Relaxed structures from a DFT study of interstitial H at the 1/2⟨110⟩ edge dislocation in Ni (Fm-3m)

They can include metastable forms and reference structures, such as a clean host or a free molecule. Learned potentials proposed many of the starting structures, and made any amorphous part.

The defect in the dipole's cell (HNi744, net moment 477.7 μB), relaxed in RPBE with the first 496 atoms held:
745
Lattice="39.1815 0 0 0.065 24.6281 2.177 0 0 8.7077" pbc="T T T"
Ni 5.108 1.244 0.644
Ni 7.734 1.296 0.631
Ni 10.379 1.299 0.629
Ni 13.014 1.258 0.639
Ni 28.683 6.847 0.636
Ni 23.668 6.92 0.636
Ni 26.174 6.865 0.636
Ni 31.193 6.863 0.636
Ni 33.701 6.915 0.635
Ni 21.172 7.009 0.636
Ni 36.202 7.001 0.634
Ni 18.698 7.128 0.649
Ni 38.684 7.111 0.64
Ni 20.858 0.911 0.698
Ni 36.464 0.9 0.699
Ni 18.248 1.038 0.679
Ni 39.068 1.021 0.682
Ni 2.495 1.144 0.663
Ni 15.633 1.165 0.658
Ni 1.95 7.242 0.672
Ni 16.267 7.271 0.694
Ni 4.35 7.377 0.751
Ni 13.881 7.39 0.792
Ni 6.726 7.414 0.866
Ni 9.112 7.386 0.933
Ni 11.504 7.396 0.901
Ni 17.029 3.124 1.344
Ni 3.725 3.226 1.322
Ni 14.4 3.247 1.309
Ni 6.372 3.305 1.284
Ni 9.052 3.316 1.261
Ni 11.738 3.307 1.273
Ni 22.227 2.881 1.39
Ni 35.106 2.874 1.392
Ni 19.637 2.994 1.37
Ni 37.691 2.981 1.375
Ni 1.107 3.103 1.352
Ni 24.971 8.947 1.364
Ni 32.411 8.943 1.363
Ni 22.498 9.021 1.375
Ni 34.887 9.013 1.372
Ni 20.04 9.131 1.393
Ni 37.35 9.117 1.386
Ni 0.614 9.246 1.412
Ni 17.6 9.268 1.424
Ni 3.046 9.382 1.454
Ni 15.171 9.404 1.471
Ni 5.475 9.473 1.51
Ni 12.743 9.474 1.529
Ni 0.458 15.472 1.48
Ni 17.768 15.489 1.479
Ni 2.919 15.581 1.495
Ni 15.308 15.595 1.495
Ni 5.393 15.655 1.505
Ni 7.874 15.692 1.512
Ni 10.355 15.694 1.513
Ni 12.835 15.663 1.506
Ni 7.901 9.487 1.557
Ni 10.321 9.48 1.565
Ni 7.706 5.32 1.839
Ni 10.4 5.315 1.826
Ni 4.979 5.29 1.928
Ni 13.115 5.297 1.888
Ni 18.449 5.08 2.047
Ni 2.304 5.186 2.016
Ni 15.824 5.208 1.991
Ni 26.131 4.813 2.101
Ni 28.675 4.793 2.104
Ni 31.219 4.811 2.102
Ni 23.583 4.872 2.093
Ni 33.765 4.868 2.095
Ni 21.026 4.964 2.076
Ni 36.318 4.956 2.081
Ni 38.884 5.065 2.058
Ni 21.322 11.14 2.126
Ni 36.073 11.129 2.122
Ni 38.519 11.255 2.146
Ni 6.521 23.87 2.143
Ni 9.123 23.899 2.14
Ni 11.729 23.88 2.143
Ni 18.88 11.273 2.152
Ni 1.777 11.389 2.175
Ni 16.441 11.41 2.183
Ni 4.22 11.498 2.208
Ni 13.998 11.509 2.219
Ni 6.668 11.551 2.242
Ni 1.602 17.592 2.234
Ni 16.632 17.608 2.233
Ni 4.101 17.68 2.233
Ni 6.608 17.737 2.232
Ni 11.627 17.743 2.233
Ni 14.134 17.693 2.233
Ni 9.118 17.758 2.233
Ni 19.539 23.582 2.188
Ni 37.903 23.568 2.189
Ni 1.325 23.69 2.171
Ni 16.931 23.709 2.169
Ni 3.924 23.797 2.155
Ni 14.329 23.814 2.152
Ni 9.111 11.559 2.261
Ni 11.552 11.55 2.251
Ni 1.19 1.083 2.85
Ni 16.941 1.103 2.846
Ni 3.801 1.199 2.83
Ni 14.324 1.217 2.825
Ni 6.419 1.277 2.813
Ni 9.055 1.302 2.806
Ni 11.7 1.285 2.81
Ni 29.938 6.85 2.813
Ni 24.92 6.888 2.813
Ni 27.428 6.852 2.813
Ni 32.447 6.885 2.813
Ni 22.418 6.961 2.812
Ni 34.953 6.954 2.812
Ni 19.931 7.065 2.817
Ni 37.446 7.053 2.812
Ni 0.732 7.174 2.829
Ni 17.476 7.196 2.843
Ni 19.554 0.973 2.865
Ni 37.765 0.959 2.868
Ni 3.156 7.313 2.882
Ni 15.07 7.342 2.914
Ni 0.512 13.399 2.909
Ni 17.709 13.417 2.911
Ni 2.961 13.516 2.931
Ni 15.26 13.531 2.935
Ni 5.305 19.762 2.947
Ni 7.85 19.805 2.942
Ni 10.393 19.809 2.942
Ni 12.938 19.773 2.947
Ni 5.539 7.412 2.986
Ni 12.693 7.405 3.028
Ni 5.42 13.593 2.951
Ni 7.882 13.627 2.967
Ni 10.342 13.628 2.97
Ni 12.802 13.6 2.956
Ni 0.195 19.583 2.977
Ni 18.051 19.599 2.978
Ni 2.755 19.685 2.958
Ni 15.489 19.701 2.958
Ni 7.917 7.398 3.088
Ni 10.31 7.385 3.107
Ni 7.709 3.316 3.446
Ni 10.396 3.313 3.439
Ni 38.988 3.041 3.541
Ni 18.335 3.058 3.535
Ni 2.413 3.166 3.515
Ni 15.718 3.189 3.505
Ni 5.044 3.275 3.48
Ni 13.074 3.287 3.467
Ni 23.733 8.979 3.546
Ni 33.65 8.973 3.544
Ni 23.518 2.835 3.574
Ni 33.817 2.83 3.576
Ni 20.934 2.935 3.558
Ni 36.397 2.925 3.561
Ni 21.267 9.072 3.56
Ni 36.121 9.061 3.555
Ni 18.818 9.197 3.583
Ni 38.576 9.179 3.574
Ni 1.832 9.315 3.608
Ni 16.385 9.34 3.623
Ni 18.992 15.424 3.644
Ni 38.416 15.409 3.645
Ni 3.975 21.765 3.647
Ni 6.55 21.832 3.638
Ni 11.697 21.841 3.638
Ni 14.274 21.78 3.647
Ni 9.123 21.859 3.636
Ni 4.26 9.437 3.658
Ni 13.957 9.45 3.677
Ni 6.689 9.487 3.714
Ni 9.111 9.482 3.743
Ni 11.531 9.481 3.729
Ni 1.686 15.53 3.666
Ni 16.54 15.546 3.665
Ni 4.155 15.623 3.677
Ni 14.072 15.634 3.678
Ni 6.633 15.678 3.686
Ni 9.115 15.697 3.69
Ni 11.595 15.683 3.687
Ni 1.394 21.666 3.663
Ni 16.857 21.684 3.663
Ni 9.055 5.318 4.001
Ni 11.751 5.312 4.023
Ni 6.346 5.315 4.052
Ni 14.48 5.262 4.12
Ni 19.742 5.019 4.241
Ni 37.598 5.008 4.248
Ni 0.997 5.125 4.218
Ni 17.145 5.144 4.201
Ni 3.63 5.245 4.156
Ni 24.858 4.838 4.275
Ni 27.404 4.798 4.28
Ni 29.947 4.797 4.28
Ni 32.491 4.835 4.277
Ni 22.306 4.915 4.263
Ni 35.04 4.909 4.266
Ni 20.1 11.204 4.315
Ni 37.297 11.19 4.31
Ni 0.557 11.322 4.337
Ni 17.661 11.343 4.344
Ni 2.625 23.747 4.339
Ni 5.222 23.839 4.325
Ni 15.63 23.765 4.337
Ni 7.821 23.89 4.318
Ni 10.426 23.895 4.318
Ni 13.029 23.852 4.323
Ni 2.998 11.449 4.368
Ni 5.444 11.532 4.402
Ni 12.774 11.536 4.413
Ni 15.22 11.467 4.377
Ni 7.89 11.559 4.431
Ni 10.331 11.557 4.436
Ni 0.359 17.538 4.409
Ni 2.849 17.64 4.411
Ni 17.874 17.554 4.407
Ni 5.354 17.713 4.409
Ni 12.881 17.723 4.41
Ni 15.385 17.654 4.41
Ni 7.863 17.752 4.409
Ni 10.373 17.755 4.41
Ni 18.234 23.647 4.355
Ni 39.206 23.63 4.357
Ni 18.248 1.038 5.032
Ni 39.068 1.021 5.036
Ni 2.495 1.144 5.017
Ni 5.109 1.244 4.998
Ni 15.633 1.165 5.012
Ni 7.734 1.296 4.985
Ni 10.379 1.299 4.983
Ni 13.014 1.258 4.993
Ni 28.683 6.847 4.99
Ni 23.668 6.92 4.989
Ni 26.174 6.865 4.99
Ni 31.193 6.863 4.99
Ni 33.701 6.915 4.989
Ni 21.172 7.009 4.99
Ni 36.202 7.001 4.988
Ni 18.698 7.128 5.003
Ni 38.684 7.111 4.994
Ni 1.95 7.242 5.026
Ni 16.267 7.271 5.048
Ni 20.858 0.911 5.052
Ni 36.464 0.9 5.053
Ni 4.35 7.376 5.105
Ni 13.881 7.39 5.146
Ni 18.93 13.349 5.075
Ni 38.473 13.333 5.073
Ni 1.735 13.461 5.097
Ni 16.486 13.479 5.1
Ni 4.189 13.56 5.118
Ni 6.651 13.615 5.137
Ni 9.112 13.63 5.148
Ni 11.572 13.618 5.142
Ni 14.032 13.571 5.123
Ni 1.477 19.636 5.143
Ni 4.031 19.727 5.128
Ni 14.212 19.741 5.128
Ni 16.768 19.653 5.144
Ni 6.578 19.788 5.12
Ni 9.122 19.812 5.119
Ni 11.665 19.796 5.121
Ni 6.726 7.414 5.22
Ni 9.112 7.386 5.287
Ni 11.504 7.395 5.255
Ni 6.372 3.305 5.638
Ni 9.051 3.316 5.615
Ni 11.738 3.307 5.626
Ni 22.227 2.881 5.744
Ni 35.106 2.874 5.746
Ni 19.637 2.994 5.724
Ni 37.691 2.981 5.728
Ni 1.107 3.103 5.706
Ni 17.029 3.124 5.698
Ni 3.725 3.226 5.675
Ni 14.4 3.247 5.663
Ni 24.971 8.947 5.717
Ni 32.411 8.943 5.716
Ni 22.498 9.021 5.729
Ni 34.887 9.013 5.726
Ni 20.04 9.131 5.746
Ni 37.35 9.117 5.739
Ni 0.614 9.246 5.765
Ni 17.6 9.268 5.778
Ni 3.046 9.382 5.808
Ni 15.171 9.404 5.825
Ni 0.458 15.472 5.834
Ni 17.768 15.489 5.833
Ni 2.919 15.581 5.849
Ni 15.308 15.595 5.849
Ni 0.1 21.609 5.85
Ni 18.153 21.625 5.85
Ni 2.686 21.719 5.832
Ni 15.564 21.736 5.831
Ni 5.263 21.803 5.819
Ni 12.985 21.815 5.818
Ni 7.837 21.851 5.813
Ni 10.41 21.855 5.814
Ni 5.475 9.473 5.864
Ni 7.901 9.487 5.911
Ni 10.321 9.48 5.919
Ni 12.743 9.474 5.883
Ni 5.393 15.655 5.858
Ni 7.874 15.692 5.866
Ni 10.355 15.694 5.867
Ni 12.835 15.663 5.86
Ni 7.706 5.32 6.193
Ni 10.4 5.315 6.18
Ni 13.115 5.297 6.241
Ni 15.824 5.208 6.345
Ni 4.98 5.29 6.282
Ni 23.583 4.872 6.447
Ni 33.765 4.868 6.449
Ni 21.026 4.964 6.43
Ni 36.318 4.956 6.435
Ni 18.449 5.08 6.401
Ni 38.884 5.065 6.412
Ni 2.304 5.186 6.37
Ni 26.131 4.813 6.455
Ni 28.675 4.793 6.458
Ni 31.219 4.811 6.456
Ni 21.322 11.14 6.479
Ni 36.073 11.129 6.476
Ni 18.88 11.273 6.506
Ni 38.519 11.255 6.5
Ni 1.777 11.389 6.529
Ni 16.441 11.41 6.537
Ni 19.539 23.582 6.542
Ni 37.903 23.568 6.542
Ni 1.325 23.69 6.525
Ni 16.931 23.709 6.523
Ni 3.924 23.797 6.508
Ni 14.329 23.814 6.506
Ni 6.521 23.87 6.497
Ni 9.123 23.899 6.494
Ni 11.729 23.88 6.496
Ni 4.22 11.498 6.562
Ni 13.998 11.509 6.572
Ni 6.668 11.551 6.596
Ni 9.111 11.559 6.614
Ni 11.552 11.55 6.605
Ni 1.602 17.592 6.588
Ni 16.632 17.608 6.587
Ni 4.101 17.68 6.587
Ni 6.608 17.737 6.586
Ni 11.627 17.743 6.587
Ni 14.134 17.693 6.587
Ni 9.118 17.758 6.587
Ni 19.554 0.973 7.219
Ni 37.765 0.959 7.222
Ni 1.19 1.083 7.204
Ni 16.941 1.103 7.2
Ni 3.801 1.199 7.184
Ni 14.324 1.217 7.179
Ni 6.419 1.277 7.167
Ni 9.056 1.302 7.16
Ni 11.699 1.285 7.164
Ni 29.938 6.85 7.167
Ni 24.92 6.888 7.167
Ni 27.428 6.852 7.167
Ni 32.447 6.885 7.167
Ni 22.418 6.961 7.166
Ni 34.953 6.954 7.166
Ni 19.931 7.065 7.171
Ni 37.446 7.053 7.167
Ni 0.732 7.174 7.183
Ni 17.476 7.196 7.197
Ni 3.156 7.313 7.236
Ni 15.07 7.342 7.268
Ni 5.539 7.412 7.34
Ni 0.512 13.399 7.263
Ni 17.709 13.417 7.265
Ni 2.961 13.516 7.285
Ni 15.26 13.531 7.289
Ni 5.42 13.593 7.305
Ni 7.882 13.627 7.321
Ni 10.342 13.628 7.324
Ni 12.802 13.6 7.31
Ni 0.195 19.583 7.331
Ni 18.051 19.599 7.332
Ni 2.755 19.685 7.312
Ni 15.489 19.701 7.312
Ni 5.305 19.762 7.3
Ni 7.85 19.805 7.296
Ni 10.393 19.809 7.296
Ni 12.938 19.773 7.301
Ni 7.917 7.398 7.442
Ni 12.694 7.405 7.382
Ni 10.31 7.385 7.461
Ni 5.044 3.275 7.834
Ni 7.709 3.316 7.8
Ni 10.396 3.314 7.793
Ni 13.074 3.287 7.821
Ni 23.518 2.835 7.928
Ni 33.817 2.83 7.93
Ni 20.934 2.935 7.912
Ni 36.397 2.925 7.915
Ni 38.988 3.041 7.895
Ni 18.335 3.058 7.889
Ni 2.413 3.167 7.869
Ni 15.718 3.19 7.859
Ni 23.733 8.979 7.9
Ni 33.65 8.973 7.898
Ni 21.267 9.072 7.914
Ni 36.121 9.061 7.909
Ni 18.818 9.197 7.937
Ni 38.576 9.179 7.928
Ni 1.832 9.315 7.962
Ni 16.385 9.34 7.977
Ni 4.26 9.437 8.012
Ni 13.957 9.45 8.031
Ni 18.992 15.424 7.998
Ni 38.416 15.409 7.999
Ni 1.686 15.53 8.02
Ni 16.54 15.546 8.019
Ni 4.155 15.623 8.031
Ni 14.072 15.634 8.032
Ni 6.633 15.678 8.04
Ni 9.115 15.697 8.045
Ni 11.595 15.683 8.042
Ni 1.394 21.666 8.017
Ni 16.857 21.684 8.016
Ni 3.975 21.765 8.001
Ni 6.55 21.832 7.992
Ni 11.697 21.841 7.992
Ni 14.274 21.78 8.001
Ni 9.123 21.859 7.99
Ni 6.689 9.487 8.068
Ni 9.111 9.482 8.098
Ni 11.531 9.481 8.083
Ni 6.346 5.315 8.406
Ni 9.054 5.318 8.355
Ni 11.751 5.312 8.377
Ni 3.63 5.245 8.51
Ni 14.48 5.262 8.474
Ni 24.858 4.838 8.629
Ni 27.404 4.798 8.634
Ni 29.947 4.797 8.635
Ni 32.491 4.835 8.631
Ni 22.306 4.915 8.617
Ni 35.04 4.909 8.62
Ni 19.742 5.019 8.595
Ni 37.598 5.008 8.602
Ni 0.997 5.125 8.572
Ni 17.145 5.144 8.556
Ni 20.1 11.204 8.669
Ni 37.297 11.19 8.664
Ni 0.557 11.322 8.691
Ni 17.661 11.343 8.698
Ni 2.998 11.449 8.722
Ni 15.22 11.467 8.731
Ni 18.234 23.647 8.709
Ni 39.206 23.63 8.711
Ni 2.625 23.747 8.694
Ni 5.222 23.839 8.679
Ni 15.63 23.765 8.691
Ni 7.821 23.89 8.672
Ni 10.426 23.895 8.672
Ni 13.029 23.852 8.677
Ni 5.444 11.532 8.757
Ni 12.774 11.536 8.767
Ni 7.89 11.559 8.785
Ni 10.331 11.557 8.79
Ni 0.359 17.538 8.763
Ni 2.85 17.64 8.765
Ni 17.874 17.554 8.761
Ni 5.354 17.713 8.763
Ni 12.881 17.723 8.764
Ni 15.385 17.654 8.764
Ni 7.863 17.752 8.763
Ni 10.373 17.755 8.764
Ni 18.93 13.349 9.429
Ni 38.473 13.333 9.427
Ni 1.735 13.461 9.452
Ni 16.486 13.479 9.454
Ni 4.189 13.56 9.472
Ni 6.651 13.615 9.491
Ni 9.112 13.63 9.502
Ni 11.572 13.618 9.496
Ni 14.032 13.571 9.477
Ni 1.477 19.636 9.497
Ni 4.031 19.727 9.482
Ni 14.212 19.741 9.482
Ni 16.768 19.653 9.498
Ni 6.578 19.788 9.475
Ni 9.121 19.812 9.473
Ni 11.665 19.796 9.475
Ni 0.1 21.609 10.204
Ni 18.153 21.625 10.204
Ni 2.686 21.719 10.186
Ni 15.564 21.736 10.185
Ni 5.263 21.803 10.173
Ni 12.985 21.815 10.173
Ni 7.837 21.851 10.168
Ni 10.41 21.855 10.168
Ni 26.06 0.731 0.723
Ni 28.665 0.705 0.726
Ni 31.268 0.729 0.724
Ni 23.458 0.804 0.715
Ni 33.867 0.798 0.715
Ni 25.066 15.131 1.349
Ni 24.807 2.797 1.402
Ni 27.382 2.752 1.408
Ni 29.955 2.751 1.408
Ni 32.529 2.794 1.404
Ni 27.449 8.911 1.357
Ni 29.93 8.909 1.357
Ni 32.337 15.123 1.353
Ni 22.639 15.215 1.406
Ni 34.766 15.208 1.409
Ni 37.196 15.342 1.452
Ni 20.21 15.355 1.451
Ni 26.304 17.191 1.993
Ni 28.703 17.201 1.958
Ni 31.1 17.18 2.003
Ni 23.774 11.041 2.103
Ni 26.234 10.988 2.084
Ni 28.695 10.971 2.076
Ni 31.156 10.984 2.084
Ni 33.618 11.034 2.102
Ni 23.934 17.223 2.095
Ni 33.47 17.217 2.105
Ni 35.863 17.345 2.19
Ni 21.545 17.354 2.185
Ni 19.108 17.493 2.223
Ni 38.305 17.478 2.226
Ni 27.404 23.308 2.234
Ni 30.049 23.306 2.234
Ni 24.767 23.361 2.227
Ni 32.683 23.356 2.226
Ni 35.295 23.448 2.207
Ni 22.152 23.457 2.208
Ni 27.478 13.044 2.791
Ni 29.919 13.041 2.792
Ni 25.033 13.072 2.815
Ni 32.365 13.065 2.817
Ni 27.362 0.712 2.902
Ni 29.967 0.711 2.902
Ni 24.759 0.761 2.897
Ni 32.567 0.758 2.897
Ni 35.164 0.846 2.884
Ni 22.159 0.854 2.884
Ni 34.812 13.142 2.85
Ni 22.588 13.15 2.85
Ni 20.149 13.279 2.883
Ni 37.253 13.266 2.882
Ni 20.638 19.477 3.013
Ni 36.795 19.465 3.009
Ni 34.157 19.348 3.075
Ni 23.285 19.356 3.085
Ni 26.01 19.293 3.193
Ni 28.723 19.291 3.231
Ni 31.437 19.285 3.183
Ni 26.209 8.925 3.537
Ni 28.69 8.906 3.533
Ni 31.171 8.921 3.536
Ni 26.281 15.119 3.503
Ni 28.701 15.118 3.483
Ni 31.123 15.111 3.506
Ni 28.669 2.745 3.585
Ni 26.095 2.769 3.583
Ni 31.242 2.767 3.584
Ni 23.853 15.163 3.555
Ni 33.551 15.156 3.559
Ni 21.426 15.283 3.607
Ni 35.979 15.273 3.609
Ni 24.7 21.328 3.749
Ni 32.746 21.322 3.745
Ni 22.064 21.433 3.713
Ni 35.377 21.424 3.711
Ni 37.984 21.549 3.684
Ni 19.451 21.563 3.685
Ni 27.378 21.29 3.774
Ni 30.073 21.287 3.772
Ni 27.504 17.215 4.125
Ni 29.901 17.208 4.13
Ni 25.124 17.196 4.215
Ni 32.28 17.186 4.226
Ni 25.004 11.009 4.27
Ni 27.464 10.976 4.255
Ni 29.925 10.974 4.255
Ni 32.387 11.004 4.269
Ni 22.547 11.086 4.291
Ni 34.847 11.077 4.289
Ni 22.746 17.281 4.324
Ni 34.66 17.275 4.332
Ni 20.334 17.426 4.386
Ni 37.078 17.414 4.389
Ni 26.084 23.325 4.408
Ni 28.727 23.301 4.413
Ni 31.368 23.322 4.407
Ni 23.46 23.401 4.395
Ni 33.988 23.395 4.393
Ni 20.845 23.518 4.375
Ni 36.599 23.507 4.375
Ni 28.699 13.042 4.964
Ni 31.142 13.048 4.979
Ni 23.81 13.104 5.01
Ni 26.256 13.053 4.977
Ni 33.589 13.096 5.011
Ni 21.368 13.211 5.044
Ni 36.033 13.201 5.043
Ni 26.06 0.731 5.077
Ni 28.665 0.705 5.079
Ni 31.268 0.729 5.078
Ni 23.459 0.803 5.068
Ni 33.866 0.797 5.068
Ni 21.952 19.413 5.22
Ni 35.485 19.404 5.212
Ni 19.339 19.54 5.17
Ni 38.09 19.525 5.168
Ni 24.641 19.314 5.314
Ni 32.807 19.307 5.301
Ni 27.369 19.288 5.392
Ni 30.077 19.284 5.387
Ni 27.449 8.911 5.711
Ni 29.93 8.909 5.711
Ni 25.067 15.132 5.703
Ni 27.49 15.118 5.664
Ni 29.912 15.114 5.666
Ni 32.337 15.124 5.707
Ni 24.807 2.797 5.756
Ni 27.382 2.752 5.761
Ni 29.955 2.751 5.762
Ni 32.529 2.794 5.757
Ni 22.639 15.216 5.76
Ni 34.765 15.208 5.763
Ni 37.196 15.342 5.806
Ni 20.21 15.355 5.805
Ni 26.035 21.301 5.939
Ni 31.414 21.296 5.936
Ni 23.379 21.373 5.907
Ni 34.064 21.367 5.904
Ni 20.755 21.498 5.875
Ni 36.683 21.486 5.873
Ni 28.726 21.288 5.956
Ni 26.313 17.201 6.335
Ni 28.703 17.209 6.28
Ni 31.091 17.19 6.344
Ni 26.234 10.987 6.438
Ni 28.695 10.97 6.43
Ni 31.157 10.983 6.438
Ni 23.938 17.224 6.45
Ni 23.774 11.041 6.457
Ni 33.618 11.034 6.456
Ni 33.466 17.217 6.46
Ni 35.862 17.345 6.544
Ni 21.547 17.354 6.538
Ni 19.109 17.493 6.577
Ni 38.304 17.478 6.579
Ni 27.403 23.308 6.588
Ni 30.051 23.306 6.587
Ni 24.771 23.357 6.579
Ni 32.679 23.352 6.578
Ni 35.294 23.448 6.561
Ni 22.152 23.456 6.561
Ni 27.477 13.042 7.143
Ni 29.92 13.038 7.144
Ni 35.165 0.846 7.238
Ni 22.159 0.854 7.237
Ni 25.032 13.071 7.169
Ni 32.366 13.064 7.17
Ni 34.812 13.142 7.204
Ni 22.588 13.15 7.204
Ni 20.149 13.279 7.237
Ni 37.253 13.266 7.235
Ni 27.363 0.712 7.256
Ni 29.967 0.71 7.256
Ni 24.759 0.763 7.251
Ni 32.568 0.759 7.251
Ni 34.158 19.349 7.429
Ni 23.285 19.356 7.44
Ni 20.638 19.477 7.367
Ni 36.795 19.465 7.363
Ni 25.992 19.297 7.528
Ni 31.456 19.289 7.519
Ni 28.723 19.301 7.553
Ni 28.701 15.105 7.833
Ni 28.669 2.746 7.939
Ni 26.095 2.769 7.937
Ni 31.242 2.767 7.937
Ni 26.209 8.924 7.89
Ni 28.69 8.906 7.887
Ni 31.171 8.921 7.89
Ni 26.278 15.117 7.855
Ni 31.125 15.109 7.858
Ni 23.852 15.164 7.909
Ni 33.552 15.156 7.913
Ni 21.426 15.283 7.961
Ni 35.98 15.273 7.963
Ni 37.984 21.549 8.038
Ni 19.452 21.563 8.039
Ni 24.7 21.33 8.103
Ni 27.37 21.297 8.129
Ni 30.081 21.293 8.126
Ni 32.746 21.325 8.099
Ni 22.064 21.433 8.067
Ni 35.377 21.425 8.064
Ni 27.493 17.19 8.471
Ni 29.913 17.181 8.476
Ni 25.004 11.009 8.624
Ni 27.464 10.975 8.609
Ni 29.925 10.972 8.609
Ni 32.388 11.003 8.623
Ni 22.547 11.085 8.645
Ni 34.847 11.076 8.642
Ni 25.122 17.199 8.57
Ni 32.282 17.188 8.581
Ni 22.745 17.281 8.677
Ni 34.661 17.275 8.685
Ni 20.333 17.426 8.74
Ni 37.078 17.414 8.743
Ni 23.46 23.402 8.748
Ni 33.989 23.396 8.747
Ni 20.845 23.518 8.728
Ni 36.599 23.507 8.728
Ni 26.082 23.328 8.763
Ni 28.727 23.3 8.765
Ni 31.37 23.325 8.763
H 28.715 18.364 9.108
Ni 28.698 13.037 9.318
Ni 31.142 13.046 9.332
Ni 26.256 13.052 9.331
Ni 23.81 13.103 9.363
Ni 33.59 13.096 9.364
Ni 21.368 13.211 9.398
Ni 36.033 13.2 9.397
Ni 19.339 19.54 9.524
Ni 38.091 19.525 9.521
Ni 21.952 19.413 9.574
Ni 35.485 19.404 9.566
Ni 24.642 19.316 9.671
Ni 30.131 19.298 9.744
Ni 32.806 19.309 9.658
Ni 27.315 19.304 9.751
Ni 27.49 15.112 10.018
Ni 29.912 15.107 10.019
Ni 20.755 21.498 10.229
Ni 36.683 21.486 10.227
Ni 26.027 21.312 10.3
Ni 28.726 21.286 10.308
Ni 31.421 21.306 10.297
Ni 23.377 21.375 10.261
Ni 34.066 21.369 10.258
